Relaxed surfaces of La5Pb2Ge2 (Cmce)

Miller indices refer to the conventional cell with roughly a = 16.2 Å, b = 8.3 Å, c = 8.4 Å. A slab's termination, or an adsorbate's site, needn't be the most stable one. Unless it was free, the lattice is the bulk crystal's, which may come from another functional.

A (100) slab (8 Ge, 20 La and 8 Pb atoms, net moment 2.1 μB), relaxed in r2SCAN:
36
Lattice="8.3941 0 0 0 8.425 0 0 0 30.5004" pbc="T T F"
Pb 4.197 0 7.922
Pb 0 4.212 7.922
La 1.407 1.416 9.129
La 5.604 2.797 9.129
La 2.79 5.628 9.129
La 6.987 7.009 9.129
La 4.197 0 11.192
Ge 7.238 1.168 11.17
Ge 3.041 3.045 11.17
La 0 4.212 11.192
Ge 5.353 5.38 11.17
Ge 1.156 7.257 11.17
La 1.421 1.405 13.281
La 5.618 2.807 13.281
La 2.776 5.618 13.281
La 6.973 7.02 13.281
Pb 4.197 0 14.569
Pb 0 4.212 14.569
Pb 0 0 15.931
Pb 4.197 4.212 15.931
La 5.618 1.405 17.219
La 1.421 2.807 17.219
La 6.973 5.618 17.219
La 2.776 7.02 17.219
La 0 0 19.308
Ge 3.041 1.168 19.33
Ge 7.238 3.045 19.33
La 4.197 4.212 19.308
Ge 1.156 5.38 19.33
Ge 5.353 7.257 19.33
La 5.604 1.416 21.371
La 1.407 2.797 21.371
La 6.987 5.628 21.371
La 2.79 7.009 21.371
Pb 0 0 22.578
Pb 4.197 4.212 22.578

A (001) slab (8 Ge, 20 La and 8 Pb atoms, net moment 3 μB), relaxed in r2SCAN:
36
Lattice="8.3941 0 0 -4.197 8.1055 0 0 0 31.1783" pbc="T T F"
La 3.012 2.141 8.081
La -1.185 5.965 8.081
Ge 5.081 0 8.796
La 8.2 0 8.969
Pb 0.158 3.241 9.114
Pb 4.355 4.864 9.114
Ge 3.112 0 10.421
La 5.802 2.273 10.81
La 1.605 5.833 10.81
La 1.366 2.099 12.053
La -2.831 6.006 12.053
Ge 7.349 0 12.488
La 4.168 0 13.508
Pb 4.099 3.39 13.455
Pb -0.098 4.716 13.455
Ge 0.923 0 14.505
La 6.838 2.154 14.96
La 2.641 5.951 14.96
La 2.641 2.154 16.218
La -1.556 5.951 16.218
Ge 5.12 0 16.674
La 8.365 0 17.67
Pb -0.098 3.39 17.723
Pb 4.099 4.716 17.723
Ge 3.152 0 18.691
La 5.564 2.099 19.125
La 1.366 6.006 19.125
La 1.605 2.273 20.368
La -2.592 5.833 20.368
Ge 7.309 0 20.757
Pb 4.355 3.241 22.065
Pb 0.158 4.864 22.065
La 4.003 0 22.209
Ge 0.884 0 22.382
La 7.209 2.141 23.098
La 3.012 5.965 23.098

A (010) slab (12 Ge, 30 La and 12 Pb atoms, net moment 3.6 μB), relaxed in r2SCAN:
54
Lattice="8.425 0 0 0 16.211 0 0 0 26.9668" pbc="T T F"
La 5.522 2.052 8.038
La 7.115 6.053 8.038
La 7.115 10.158 8.038
La 5.522 14.159 8.038
Ge 3.427 0 8.691
Ge 0.786 8.106 8.691
La 0.313 0 9.082
Pb 8.384 3.301 9.123
Pb 4.253 4.805 9.123
La 3.899 8.106 9.082
Pb 4.253 11.406 9.123
Pb 8.384 12.91 9.123
Ge 5.342 0 10.412
Ge 7.296 8.106 10.412
La 2.733 2.233 10.806
La 1.479 5.873 10.806
La 1.479 10.338 10.806
La 2.733 13.978 10.806
La 7.061 2.122 12.009
La 5.576 5.984 12.009
La 5.576 10.227 12.009
La 7.061 14.089 12.009
Ge 1.124 0 12.343
Ge 3.088 8.106 12.343
La 4.212 0 13.483
Pb 4.212 3.383 13.483
Pb 0 4.723 13.483
La 0 8.106 13.483
Pb 0 11.488 13.483
Pb 4.212 12.828 13.483
Ge 7.301 0 14.624
Ge 5.337 8.106 14.624
La 1.364 2.122 14.958
La 2.849 5.984 14.958
La 2.849 10.227 14.958
La 1.364 14.089 14.958
La 5.692 2.233 16.161
La 6.946 5.873 16.161
La 6.946 10.338 16.161
La 5.692 13.978 16.161
Ge 3.083 0 16.555
Ge 1.129 8.106 16.555
Pb 0.041 3.301 17.844
Pb 4.172 4.805 17.844
Pb 4.172 11.406 17.844
Pb 0.041 12.91 17.844
La 8.112 0 17.884
La 4.526 8.106 17.884
Ge 4.998 0 18.276
Ge 7.639 8.106 18.276
La 2.903 2.052 18.929
La 1.31 6.053 18.929
La 1.31 10.158 18.929
La 2.903 14.159 18.929
